Relaxed surfaces of Ti11B10 (Cmmm)

Miller indices refer to the conventional cell with roughly a = 3.0 Å, b = 45.8 Å, c = 3.3 Å. A slab's termination, or an adsorbate's site, needn't be the most stable one. Unless it was free, the lattice is the bulk crystal's, which may come from another functional.

A (191) slab (60 B and 66 Ti atoms), relaxed in r2SCAN:
126
Lattice="4.4695 0 0 0.4076 25.102 0 0 0 26.9495" pbc="T T F"
B 0.768 10.262 7.533
B 3.742 24.131 7.516
Ti 2.203 1.016 7.737
Ti 3.024 9.676 7.738
Ti 4.111 12.254 7.736
Ti 1.523 23.541 7.698
B 4.376 0.308 8.034
B 1.805 11.542 8.046
B 0.473 19.857 8.194
Ti 0.766 8.044 8.419
Ti 2.711 19.263 8.372
Ti 3.793 21.889 8.429
B 1.515 21.187 8.698
B 4.214 4.342 8.905
B 1.664 15.576 8.873
Ti 3.908 14.972 9.033
Ti 1.991 3.75 9.067
Ti 0.525 17.608 9.09
Ti 3.071 6.376 9.162
B 0.782 5.666 9.407
B 2.886 11.235 9.407
B 2.711 16.912 9.364
B 1.383 25.086 9.412
Ti 4.225 2.037 9.608
Ti 1.674 13.269 9.601
Ti 0.635 10.506 9.788
Ti 3.611 24.402 9.765
B 2.01 1.355 9.995
B 3.928 12.582 9.992
B 2.576 20.771 10.113
Ti 2.883 8.867 10.412
Ti 0.348 20.098 10.438
Ti 1.378 22.769 10.426
B 3.622 22.116 10.728
B 1.846 5.238 10.811
B 3.774 16.47 10.771
Ti 4.088 4.565 11.128
Ti 0.643 7.264 11.116
Ti 1.548 15.799 11.096
Ti 2.58 18.466 11.109
B 3.054 0.921 11.426
B 2.895 6.573 11.444
B 0.502 12.17 11.411
B 0.356 17.812 11.406
Ti 0.808 0.243 11.732
Ti 2.732 11.466 11.734
Ti 1.864 2.915 11.797
Ti 3.787 14.154 11.773
B 1.545 13.48 12.043
B 4.092 2.251 12.059
B 4.655 21.666 12.157
Ti 0.502 9.816 12.482
Ti 2.416 21.009 12.454
Ti 3.46 23.694 12.476
B 1.385 17.354 12.832
B 1.223 23.021 12.771
B 3.929 6.136 12.855
Ti 3.62 16.696 13.123
Ti 1.695 5.464 13.153
Ti 2.736 8.153 13.201
Ti 4.657 19.367 13.179
B 0.654 1.784 13.483
B 0.5 7.459 13.493
B 2.577 13.03 13.457
B 2.423 18.705 13.466
Ti 0.34 12.336 13.749
Ti 2.889 1.122 13.77
Ti 3.926 3.793 13.826
Ti 1.382 15.026 13.797
B 1.691 3.135 14.118
B 3.617 14.353 14.095
B 2.261 22.57 14.178
Ti 2.574 10.673 14.468
Ti 4.493 21.897 14.473
Ti 1.068 24.582 14.495
B 3.299 23.925 14.793
B 1.531 7.009 14.907
B 3.454 18.238 14.89
Ti 3.759 6.335 15.177
Ti 0.344 9.023 15.216
Ti 1.212 17.574 15.152
Ti 2.268 20.246 15.218
B 2.72 2.677 15.544
B 2.574 8.319 15.539
B 4.651 13.917 15.505
B 4.492 19.568 15.523
Ti 0.497 2.023 15.841
Ti 2.433 13.225 15.834
Ti 3.458 15.925 15.822
Ti 1.528 4.69 15.854
B 1.23 15.251 16.139
B 3.772 4.019 16.179
B 4.331 23.475 16.221
Ti 2.728 0.392 16.512
Ti 0.193 11.622 16.538
Ti 2.106 22.822 16.524
B 0.908 24.82 16.836
B 3.618 7.907 16.958
B 1.067 19.134 16.955
Ti 2.442 9.983 17.162
Ti 4.342 21.189 17.185
Ti 1.403 7.22 17.349
Ti 3.321 18.452 17.342
B 0.19 9.254 17.543
B 2.294 14.823 17.543
B 2.101 20.505 17.538
B 0.365 3.577 17.585
Ti 4.474 14.113 17.787
Ti 2.551 2.881 17.86
Ti 3.638 5.517 17.917
Ti 1.085 16.739 17.883
B 3.332 16.147 18.045
B 1.412 4.913 18.077
B 1.969 24.404 18.252
Ti 2.311 12.445 18.53
Ti 4.161 23.702 18.521
Ti 0.366 1.226 18.578
B 2.604 0.632 18.756
B 1.272 8.947 18.904
B 3.17 20.181 18.915
Ti 3.435 8.235 19.214
Ti 4.522 10.813 19.212
Ti 0.873 19.473 19.212
Ti 1.961 22.05 19.251
B 2.309 10.227 19.417
B 4.211 21.46 19.434

A (1 13 1) slab (60 B and 66 Ti atoms), relaxed in r2SCAN:
126
Lattice="4.4695 0 0 0.0921 27.1925 0 0 0 26.0426" pbc="T T F"
Ti 3.378 6.679 7.439
B 0.058 4.662 7.484
Ti 2.926 18.909 7.643
B 4.059 16.923 7.73
Ti 2.306 4.097 7.758
B 1.099 5.999 7.812
Ti 1.842 16.365 8.003
B 0.631 18.26 8.049
Ti 3.812 24.338 8.176
Ti 3.129 9.338 8.26
B 0.48 22.346 8.255
Ti 2.736 21.787 8.529
B 1.51 23.693 8.575
Ti 0.107 2.597 8.732
B 1.257 0.569 8.823
B 0.796 12.859 9.004
Ti 4.102 14.873 8.984
Ti 3.501 0.004 9.08
B 2.295 1.964 9.109
B 2.161 5.858 9.242
Ti 0.95 7.899 9.177
Ti 3.034 12.276 9.291
B 1.83 14.244 9.347
Ti 0.484 20.198 9.334
B 1.702 18.146 9.462
B 3.192 7.289 9.615
Ti 4.388 5.26 9.676
B 2.737 19.588 9.821
Ti 0.795 10.695 9.912
Ti 3.929 17.532 9.92
Ti 1.367 25.615 9.885
B 2.584 23.557 9.984
Ti 0.341 22.939 10.428
B 3.621 24.999 10.366
B 3.358 1.741 10.57
Ti 2.162 3.766 10.592
B 2.891 14.02 10.797
Ti 1.697 16.028 10.838
Ti 1.132 1.131 10.993
B 4.407 3.163 10.984
Ti 3.038 9.188 11.007
B 4.235 7.111 11.085
Ti 0.673 13.345 11.231
B 3.945 15.411 11.238
B 3.782 19.389 11.299
Ti 2.597 21.422 11.343
Ti 1.995 6.499 11.492
B 0.804 8.524 11.47
Ti 1.538 18.765 11.71
B 0.354 20.798 11.706
B 0.193 24.781 11.844
Ti 3.466 26.802 11.914
Ti 2.907 11.862 12.056
Ti 2.417 24.158 12.247
B 1.23 26.191 12.277
B 0.968 2.941 12.457
Ti 4.239 4.989 12.47
B 0.507 15.201 12.709
Ti 3.788 17.237 12.714
Ti 3.204 2.332 12.857
B 2.005 4.375 12.863
B 1.846 8.339 12.915
Ti 0.648 10.391 12.91
Ti 2.744 14.553 13.133
B 1.546 16.605 13.128
B 1.386 20.569 13.18
Ti 0.188 22.613 13.186
Ti 4.073 7.707 13.329
B 2.884 9.743 13.334
Ti 3.622 19.956 13.573
B 2.424 22.004 13.585
Ti 0.975 0.786 13.795
B 2.254 25.946 13.765
Ti 0.485 13.082 13.987
Ti 4.488 25.335 14.128
B 3.199 0.164 14.198
B 3.037 4.146 14.337
Ti 1.854 6.18 14.333
B 2.588 16.42 14.573
Ti 1.397 18.446 14.551
Ti 0.795 3.522 14.7
B 4.079 5.555 14.743
B 3.917 9.533 14.804
Ti 2.718 11.599 14.812
Ti 0.354 15.756 15.036
B 3.627 17.833 14.958
Ti 2.259 23.814 15.05
B 3.454 21.782 15.059
Ti 1.694 8.917 15.204
B 0.501 10.925 15.246
Ti 1.23 21.179 15.451
B 4.504 23.204 15.472
Ti 3.051 2.006 15.615
B 4.332 27.138 15.677
B 0.808 1.387 16.058
Ti 3.933 7.413 16.123
Ti 2.597 14.25 16.131
B 0.654 5.357 16.222
Ti 2.117 26.522 16.157
B 0.2 17.655 16.427
Ti 3.473 19.685 16.367
B 1.69 6.799 16.581
Ti 2.908 4.746 16.709
B 1.562 10.701 16.695
Ti 0.358 12.669 16.752
B 1.231 19.086 16.8
Ti 2.441 17.046 16.866
B 1.097 22.981 16.933
B 2.595 12.085 17.038
Ti 4.36 24.941 16.962
Ti 3.759 10.072 17.059
B 2.135 24.375 17.219
Ti 3.284 22.348 17.311
B 1.882 1.252 17.467
Ti 0.656 3.158 17.513
B 2.911 2.598 17.788
Ti 0.263 15.607 17.783
Ti 4.05 0.606 17.867
B 2.761 6.684 17.993
Ti 1.55 8.58 18.04
B 2.293 18.945 18.23
B 3.803 8.022 18.313
Ti 1.086 20.848 18.285
Ti 0.466 6.036 18.399
Ti 4.484 18.265 18.604
B 3.334 20.283 18.559

A (081) slab (80 B and 88 Ti atoms, net moment 17.4 μB), relaxed in r2SCAN:
168
Lattice="6.0937 0 0 1.5234 26.4683 0 0 0 27.5603" pbc="T T F"
Ti 6.094 15.881 7.442
Ti 3.047 15.908 7.457
B 3.047 13.657 8.028
B 6.094 13.657 8.034
Ti 3.047 20.344 8.126
Ti 6.094 20.345 8.126
B 1.523 14.391 8.26
B 4.571 14.391 8.26
B 3.047 18.092 8.686
B 6.094 18.092 8.68
Ti 1.528 12.121 8.85
Ti 4.565 12.121 8.85
Ti 3.049 24.842 8.853
Ti 6.092 24.842 8.852
B 1.523 18.892 8.997
B 4.571 18.892 8.996
B 3.047 22.578 9.397
B 6.094 22.578 9.397
Ti 3.047 9.597 9.508
Ti 6.094 9.717 9.459
Ti 1.524 2.867 9.599
Ti 4.57 2.867 9.599
Ti 1.521 16.597 9.613
Ti 4.573 16.597 9.613
B 1.523 23.377 9.707
B 4.57 23.376 9.709
B 1.523 0.607 10.144
B 4.571 0.607 10.144
Ti 1.522 7.186 10.092
Ti 4.572 7.186 10.092
Ti 3.047 14.244 10.188
Ti 6.094 14.246 10.193
Ti 1.523 21.083 10.314
Ti 4.57 21.082 10.314
B 3.047 1.406 10.468
B 6.094 1.407 10.469
B 3.047 11.936 10.646
B 6.094 11.927 10.633
B 1.524 4.975 10.851
B 4.57 4.975 10.851
Ti 3.047 18.727 10.878
Ti 6.094 18.727 10.876
Ti 1.523 25.57 11.04
Ti 4.57 25.571 11.042
B 3.047 5.771 11.104
B 6.094 5.77 11.107
B 1.523 12.756 11.136
B 4.57 12.756 11.136
B 3.047 16.426 11.411
B 6.094 16.426 11.412
Ti 3.047 23.212 11.591
Ti 6.094 23.212 11.591
Ti 1.522 10.442 11.668
Ti 4.571 10.442 11.668
Ti 3.047 3.556 11.827
Ti 6.094 3.557 11.83
B 1.524 17.273 11.897
B 4.57 17.273 11.896
B 3.047 20.906 12.117
B 6.094 20.906 12.117
Ti 3.047 8.079 12.169
Ti 6.094 8.081 12.156
Ti 1.524 1.225 12.344
Ti 4.569 1.225 12.344
Ti 1.522 14.961 12.443
Ti 4.571 14.961 12.443
B 1.523 21.756 12.605
B 4.57 21.756 12.605
B 3.047 25.392 12.847
B 6.094 25.392 12.847
Ti 3.047 12.564 12.931
Ti 6.094 12.565 12.926
Ti 1.527 5.778 13.02
Ti 4.567 5.778 13.02
Ti 1.523 19.454 13.171
Ti 4.57 19.454 13.172
B 1.523 26.237 13.338
B 4.57 26.237 13.338
B 3.047 10.251 13.488
B 6.094 10.251 13.488
B 1.523 3.451 13.616
B 4.571 3.451 13.616
Ti 3.047 17.078 13.675
Ti 6.094 17.078 13.675
B 1.524 11.093 13.944
B 4.57 11.093 13.944
Ti 1.523 23.935 13.886
Ti 4.57 23.934 13.885
B 3.047 4.293 14.072
B 6.094 4.293 14.072
B 3.047 14.776 14.223
B 6.094 14.776 14.223
Ti 3.047 21.558 14.389
Ti 6.094 21.558 14.389
Ti 1.52 8.766 14.54
Ti 4.574 8.766 14.54
Ti 3.047 1.979 14.634
Ti 6.094 1.98 14.629
B 1.524 15.621 14.713
B 4.57 15.621 14.714
B 3.047 19.257 14.955
B 6.094 19.257 14.955
Ti 3.048 26.052 15.117
Ti 6.093 26.052 15.117
Ti 1.523 13.319 15.216
Ti 4.571 13.319 15.216
Ti 3.047 6.463 15.404
Ti 6.094 6.465 15.391
B 1.523 20.107 15.443
B 4.57 20.107 15.443
Ti 3.047 10.987 15.731
Ti 6.094 10.988 15.734
B 3.047 23.739 15.664
B 6.094 23.739 15.664
Ti 1.524 4.102 15.893
Ti 4.569 4.102 15.892
Ti 1.523 17.8 15.969
Ti 4.57 17.8 15.969
B 1.523 24.587 16.149
B 4.57 24.586 16.149
B 1.524 1.788 16.424
B 4.57 1.788 16.424
B 3.047 8.775 16.453
B 6.094 8.773 16.456
Ti 3.047 15.442 16.52
Ti 6.094 15.442 16.519
B 1.523 9.569 16.709
B 4.571 9.569 16.709
Ti 1.523 22.285 16.683
Ti 4.57 22.285 16.684
B 3.047 2.617 16.927
B 6.094 2.608 16.915
B 3.047 13.138 17.091
B 6.094 13.139 17.092
Ti 3.047 19.93 17.246
Ti 6.094 19.93 17.246
Ti 3.047 0.298 17.367
Ti 6.094 0.3 17.373
B 1.524 13.937 17.416
B 4.57 13.937 17.416
Ti 1.525 7.358 17.468
Ti 4.569 7.358 17.468
B 3.047 17.635 17.854
B 6.094 17.636 17.852
Ti 3.049 24.415 17.947
Ti 6.091 24.415 17.947
Ti 1.523 11.677 17.961
Ti 4.571 11.677 17.961
Ti 3.047 4.827 18.101
Ti 6.094 4.947 18.052
B 1.523 18.435 18.163
B 4.57 18.434 18.164
B 3.047 22.121 18.563
B 6.093 22.121 18.564
Ti 1.519 2.423 18.711
Ti 4.575 2.423 18.711
Ti 1.521 16.17 18.707
Ti 4.572 16.171 18.708
B 1.523 22.921 18.875
B 4.57 22.921 18.881
B 1.524 0.153 19.301
B 4.57 0.153 19.301
Ti 1.524 20.669 19.434
Ti 4.57 20.668 19.435
B 3.047 0.888 19.526
B 6.094 0.887 19.532
Ti 1.523 25.105 20.103
Ti 4.57 25.132 20.118

A (0 10 1) slab (80 B and 88 Ti atoms, net moment 1.4 μB), relaxed in r2SCAN with the first 72 atoms held:
168
Lattice="6.0937 0 0 -1.5234 28.2279 0 0 0 27.3169" pbc="T T F"
B 0 21.62 11.479
B 3.047 21.62 11.479
B 0 4.897 11.631
B 3.047 4.897 11.631
Ti 0 13.259 11.555
Ti 3.047 13.259 11.555
Ti 1.523 10.849 11.848
Ti 4.57 10.849 11.848
Ti 0 2.552 11.97
Ti 3.047 2.552 11.97
B 1.523 22.428 12.053
B 4.57 22.428 12.053
B 1.523 8.498 12.183
B 4.57 8.498 12.183
Ti 1.523 0.139 12.261
Ti 4.57 0.139 12.261
Ti 1.523 20.085 12.393
Ti 4.57 20.085 12.393
B 0 26.022 12.601
B 3.047 26.022 12.601
B 0 9.292 12.747
B 3.047 9.292 12.747
Ti 0 17.667 12.681
Ti 3.047 17.667 12.681
B 0 15.331 13.027
B 3.047 15.331 13.027
Ti 0 6.956 13.094
Ti 3.047 6.956 13.094
B 1.523 26.829 13.174
B 4.57 26.829 13.174
Ti 1.523 4.539 13.382
Ti 4.57 4.539 13.382
Ti 1.523 24.484 13.514
Ti 4.57 24.484 13.514
B 1.523 16.126 13.592
B 4.57 16.126 13.592
B 1.523 2.195 13.722
B 4.57 2.195 13.722
Ti 0 22.071 13.805
Ti 3.047 22.071 13.805
Ti 1.523 13.775 13.927
Ti 4.57 13.775 13.927
B 0 19.726 14.144
B 3.047 19.726 14.144
Ti 0 11.365 14.22
Ti 3.047 11.365 14.22
B 0 3.003 14.296
B 3.047 3.003 14.296
Ti 1.523 8.955 14.514
Ti 4.57 8.955 14.514
Ti 0 0.658 14.636
Ti 3.047 0.658 14.636
B 1.523 20.534 14.718
B 4.57 20.534 14.718
B 1.523 6.604 14.849
B 4.57 6.604 14.849
Ti 0 26.473 14.927
Ti 3.047 26.473 14.927
Ti 1.523 18.191 15.059
Ti 4.57 18.191 15.059
Ti 0 15.773 15.347
Ti 3.047 15.773 15.347
B 0 24.128 15.266
B 3.047 24.128 15.266
B 0 7.398 15.413
B 3.047 7.398 15.413
B 0 13.437 15.693
B 3.047 13.437 15.693
Ti 0 5.062 15.759
Ti 3.047 5.062 15.759
B 1.523 24.935 15.84
B 4.57 24.935 15.84
Ti 0 21.461 7.49
Ti 3.047 21.472 7.504
B 0 19.19 7.882
B 3.047 19.179 7.884
B 1.525 19.896 8.167
B 4.569 19.896 8.167
Ti 1.523 17.591 8.577
Ti 4.571 17.591 8.577
Ti 0 25.839 8.571
Ti 3.047 25.837 8.571
B 0 23.546 8.92
B 3.047 23.546 8.924
Ti 0 15.12 8.974
Ti 3.047 15.147 8.963
Ti 1.521 12.691 9.302
Ti 4.572 12.691 9.302
B 1.523 24.314 9.314
B 4.571 24.314 9.314
Ti 1.522 2.033 9.711
Ti 4.571 2.033 9.711
B 1.524 10.395 9.674
B 4.57 10.395 9.674
Ti 1.522 21.973 9.713
Ti 4.572 21.973 9.713
B 3.047 11.101 9.943
B 0 11.1 9.951
B 0.001 27.94 10.03
B 3.046 27.939 10.03
Ti 0 19.577 10.086
Ti 3.047 19.583 10.087
B 0 17.243 10.343
B 3.047 17.246 10.345
B 0 0.486 10.409
B 3.047 0.488 10.413
Ti 0 8.832 10.406
Ti 3.047 8.835 10.406
Ti 1.522 6.388 10.77
Ti 4.571 6.388 10.771
Ti 1.524 26.368 10.822
Ti 4.57 26.368 10.822
B 1.524 18.02 10.912
B 4.57 18.02 10.912
B 1.523 4.11 11.162
B 4.571 4.11 11.162
Ti 1.52 15.669 11.235
Ti 4.574 15.669 11.235
Ti 0 23.968 11.165
Ti 3.047 23.968 11.167
Ti 1.523 2.662 16.083
Ti 4.571 2.662 16.083
B 1.523 14.217 16.136
B 4.571 14.217 16.136
Ti 1.524 22.587 16.154
Ti 4.569 22.587 16.154
B 1.523 0.321 16.415
B 4.57 0.321 16.415
Ti 1.522 11.919 16.493
Ti 4.572 11.919 16.493
Ti 0 20.192 16.497
Ti 3.047 20.195 16.496
Ti 3.047 9.467 16.791
Ti 0 9.555 16.789
B 0 17.823 16.914
B 3.047 17.87 16.891
B 0 1.107 16.99
B 3.047 1.106 16.99
Ti 1.52 7.073 17.19
Ti 4.574 7.073 17.189
Ti 1.524 26.986 17.24
Ti 4.57 26.986 17.24
B 1.518 18.616 17.294
B 4.575 18.616 17.294
B 1.525 4.781 17.635
B 4.569 4.781 17.635
Ti 1.595 16.307 17.6
Ti 4.499 16.307 17.6
Ti 0 24.586 17.604
Ti 3.047 24.587 17.604
B 0 5.507 17.932
B 3.047 5.511 17.931
B 0 22.248 18.01
B 3.047 22.245 18.013
Ti 0 3.219 18.371
Ti 3.047 3.214 18.36
B 1.524 23.015 18.397
B 4.57 23.015 18.397
Ti 1.519 20.715 18.744
Ti 4.574 20.715 18.744
Ti 1.523 0.738 18.765
Ti 4.571 0.738 18.765
B 0 26.654 19.145
B 3.047 26.653 19.144
B 1.523 27.371 19.442
B 4.57 27.371 19.442
Ti 1.523 25.099 19.827
Ti 4.571 25.097 19.826

A (110) slab (80 B and 88 Ti atoms, net moment 1.1 μB), relaxed in r2SCAN:
168
Lattice="6.5401 0 0 3.2701 23.0608 0 0 0 26.6237" pbc="T T F"
Ti 1.638 2.045 7.286
Ti 4.902 2.045 7.286
B 3.27 3.524 7.592
B 6.54 3.517 7.588
Ti 3.27 6.06 7.596
Ti 6.54 6.061 7.596
B 1.635 7.608 7.846
B 4.905 7.608 7.846
Ti 1.635 10.29 7.866
Ti 4.905 10.29 7.866
B 3.27 11.829 8.112
B 6.54 11.829 8.112
Ti 3.27 14.522 8.142
Ti 6.54 14.522 8.142
B 4.906 16.058 8.387
B 8.175 16.058 8.387
Ti 4.905 18.775 8.447
Ti 8.175 18.775 8.447
Ti 3.27 22.845 8.528
Ti 6.54 22.815 8.516
B 3.27 20.309 8.694
B 6.54 20.306 8.696
B 3.27 2.371 8.906
B 6.54 2.366 8.904
Ti 1.634 4.103 9.075
Ti 4.907 4.103 9.075
B 1.635 6.553 9.216
B 4.905 6.553 9.216
Ti 3.27 8.301 9.307
Ti 6.54 8.301 9.307
B 3.27 10.772 9.485
B 6.54 10.772 9.485
Ti 4.905 12.53 9.575
Ti 8.175 12.53 9.575
B 4.905 15.007 9.762
B 8.175 15.007 9.762
Ti 3.27 16.771 9.842
Ti 6.54 16.77 9.844
B 3.27 19.253 10.066
B 6.54 19.253 10.067
Ti 4.905 21.031 10.152
Ti 8.175 21.031 10.152
Ti 1.634 1.426 10.297
Ti 4.906 1.426 10.297
B 3.27 3.182 10.501
B 6.54 3.182 10.5
Ti 3.27 5.736 10.697
Ti 6.54 5.737 10.695
B 1.635 7.455 10.791
B 4.905 7.455 10.791
Ti 1.635 9.962 10.957
Ti 4.905 9.962 10.957
B 3.27 11.678 11.06
B 6.54 11.678 11.06
Ti 3.27 14.197 11.231
Ti 6.54 14.197 11.231
B 4.906 15.918 11.337
B 8.175 15.918 11.337
Ti 4.904 18.439 11.523
Ti 8.177 18.439 11.523
B 3.27 20.14 11.638
B 6.54 20.147 11.638
Ti 3.27 22.655 11.792
Ti 6.54 22.66 11.796
B 3.27 2.114 11.93
B 6.54 2.115 11.93
Ti 1.634 3.811 12.061
Ti 4.906 3.811 12.061
B 1.635 6.366 12.251
B 4.905 6.366 12.251
Ti 3.27 8.065 12.363
Ti 6.54 8.065 12.363
B 3.27 10.595 12.521
B 6.54 10.595 12.521
Ti 4.905 12.295 12.629
Ti 8.175 12.295 12.629
B 4.905 14.832 12.793
B 8.175 14.832 12.793
Ti 3.27 16.532 12.917
Ti 6.54 16.533 12.915
B 3.27 19.084 13.097
B 6.54 19.087 13.097
Ti 4.903 20.795 13.227
Ti 8.177 20.795 13.227
Ti 1.637 1.26 13.397
Ti 4.903 1.26 13.397
B 3.27 2.97 13.526
B 6.54 2.967 13.527
Ti 3.27 5.523 13.707
Ti 6.54 5.522 13.708
B 1.635 7.222 13.831
B 4.905 7.222 13.831
Ti 1.635 9.759 13.995
Ti 4.905 9.759 13.995
B 3.27 11.46 14.102
B 6.54 11.46 14.102
Ti 3.27 13.989 14.261
Ti 6.54 13.989 14.261
B 4.905 15.688 14.373
B 8.175 15.688 14.373
Ti 4.906 18.243 14.563
Ti 8.174 18.243 14.563
B 3.27 19.94 14.694
B 6.54 19.939 14.694
Ti 3.27 22.456 14.828
Ti 6.54 22.46 14.832
B 3.27 1.914 14.986
B 6.54 1.908 14.985
Ti 1.637 3.615 15.101
Ti 4.904 3.615 15.101
B 1.634 6.137 15.286
B 4.906 6.137 15.286
Ti 3.27 7.857 15.393
Ti 6.54 7.858 15.393
B 3.27 10.377 15.564
B 6.54 10.377 15.564
Ti 4.905 12.092 15.667
Ti 8.175 12.092 15.667
B 4.905 14.6 15.832
B 8.175 14.6 15.832
Ti 3.27 16.318 15.927
Ti 6.54 16.318 15.928
B 3.27 18.872 16.122
B 6.54 18.872 16.123
Ti 4.906 20.628 16.327
Ti 8.174 20.628 16.327
Ti 1.635 1.024 16.472
Ti 4.905 1.024 16.472
B 3.27 2.801 16.558
B 6.54 2.802 16.557
Ti 3.27 5.284 16.782
Ti 6.54 5.284 16.78
B 1.635 7.048 16.861
B 4.905 7.048 16.861
Ti 1.635 9.525 17.049
Ti 4.905 9.525 17.049
B 3.27 11.283 17.139
B 6.54 11.283 17.139
Ti 3.27 13.753 17.317
Ti 6.54 13.753 17.317
B 4.905 15.502 17.408
B 8.175 15.502 17.408
Ti 4.907 17.951 17.549
Ti 8.174 17.951 17.549
B 3.27 19.683 17.718
B 6.54 19.688 17.72
B 3.27 1.745 17.93
B 6.54 1.748 17.928
Ti 3.27 22.3 18.108
Ti 6.54 22.27 18.095
Ti 1.635 3.28 18.176
Ti 4.905 3.28 18.176
B 1.635 5.997 18.236
B 4.906 5.997 18.236
Ti 3.27 7.532 18.481
Ti 6.54 7.532 18.482
B 3.27 10.225 18.512
B 6.54 10.226 18.511
Ti 4.905 11.765 18.757
Ti 8.175 11.765 18.757
B 4.905 14.446 18.778
B 8.175 14.446 18.778
Ti 3.27 15.995 19.028
Ti 6.54 15.993 19.028
B 3.27 18.531 19.031
B 6.54 18.537 19.036
Ti 4.902 20.009 19.338
Ti 8.178 20.009 19.338

A (1 13 1) slab (60 B and 66 Ti atoms), relaxed in r2SCAN:
126
Lattice="4.4695 0 0 0.0921 27.1925 0 0 0 27.1767" pbc="T T F"
Ti 4.28 4.815 7.404
B 0.942 2.819 7.492
Ti 3.193 2.262 7.765
B 1.985 4.162 7.805
B 1.828 8.268 8.042
Ti 0.669 10.291 7.996
Ti 4.081 7.705 8.296
B 2.859 9.612 8.364
Ti 0.994 0.75 8.746
B 2.238 25.901 8.832
Ti 0.407 12.912 8.862
B 3.187 0.101 9.12
Ti 1.83 6.11 9.097
Ti 4.476 25.343 9.103
B 3.052 4.055 9.218
Ti 1.413 18.401 9.548
B 4.085 5.501 9.581
B 2.544 16.413 9.581
Ti 0.811 3.437 9.673
B 3.923 9.44 9.791
Ti 2.71 11.483 9.764
Ti 0.33 15.839 9.888
B 3.577 17.744 9.949
Ti 2.289 23.825 10.074
Ti 1.68 8.837 10.213
B 0.487 10.866 10.187
B 3.432 21.79 10.183
Ti 1.208 21.224 10.444
Ti 2.548 14.263 10.541
B 4.475 23.186 10.459
Ti 3.049 1.933 10.581
B 4.339 27.104 10.586
B 0.824 1.337 10.981
Ti 2.112 26.493 11.011
B 0.66 5.296 11.064
Ti 3.937 7.323 11.123
B 0.187 17.609 11.341
Ti 3.441 19.644 11.262
Ti 2.884 4.677 11.47
B 1.696 6.71 11.481
Ti 0.325 12.749 11.604
B 1.526 10.677 11.653
B 1.231 19.015 11.748
Ti 2.412 16.928 11.806
B 1.07 22.969 11.916
Ti 4.344 24.991 11.931
Ti 3.761 10.059 12.055
B 2.566 12.086 12.061
Ti 3.314 22.354 12.345
B 2.121 24.39 12.328
B 1.856 1.117 12.464
Ti 0.659 3.167 12.462
Ti 0.185 15.425 12.662
Ti 4.087 0.517 12.859
B 2.893 2.552 12.858
B 2.726 6.473 12.96
Ti 1.528 8.517 12.979
B 2.274 18.809 13.217
Ti 0.493 5.867 13.346
Ti 1.09 20.824 13.278
B 3.762 7.906 13.373
B 3.601 11.882 13.518
Ti 2.413 13.925 13.539
Ti 4.502 18.146 13.639
B 3.313 20.189 13.659
B 3.152 24.165 13.804
Ti 1.952 26.204 13.831
Ti 1.355 11.247 13.899
B 0.171 13.263 13.961
Ti 0.917 23.554 14.198
B 4.188 25.598 14.217
B 3.929 2.326 14.319
Ti 2.735 4.362 14.318
Ti 2.26 16.646 14.515
Ti 1.694 1.712 14.715
B 0.497 3.762 14.713
B 0.324 7.681 14.849
Ti 3.601 9.717 14.832
B 4.348 19.985 15.116
Ti 3.154 22.012 15.122
Ti 2.571 7.08 15.246
B 1.375 9.102 15.261
B 1.214 13.056 15.429
Ti 4.503 15.143 15.371
B 0.919 21.395 15.525
Ti 2.12 19.323 15.573
Ti 3.938 0.202 15.707
B 0.749 25.362 15.696
B 2.258 14.462 15.836
Ti 3.473 12.427 15.915
Ti 2.977 24.748 16.054
B 1.785 26.775 16.113
B 1.529 3.542 16.196
Ti 0.333 5.578 16.166
Ti 3.774 2.945 16.596
B 2.575 4.967 16.591
Ti 4.367 17.808 16.635
B 2.439 8.885 16.718
Ti 1.237 10.847 16.733
B 3.482 10.282 16.994
B 1.958 21.206 16.99
Ti 0.765 23.235 16.964
Ti 0.155 8.246 17.103
B 3.338 14.327 17.229
Ti 2.115 16.232 17.289
Ti 4.204 20.589 17.413
B 2.991 22.631 17.386
Ti 1.541 1.441 17.504
Ti 1.032 13.67 17.63
B 4.37 15.658 17.597
B 2.829 26.571 17.596
B 3.77 0.824 17.959
B 3.635 4.778 18.057
Ti 2.439 6.728 18.074
Ti 0.615 25.962 18.08
B 0.207 6.17 18.345
Ti 2.037 19.159 18.315
Ti 1.359 4.128 18.431
B 4.056 22.459 18.813
Ti 2.833 24.366 18.881
B 0.617 23.804 19.135
Ti 1.776 21.781 19.181
B 0.368 0.717 19.372
Ti 3.629 2.616 19.412
B 1.411 2.06 19.685
Ti 2.542 0.063 19.773
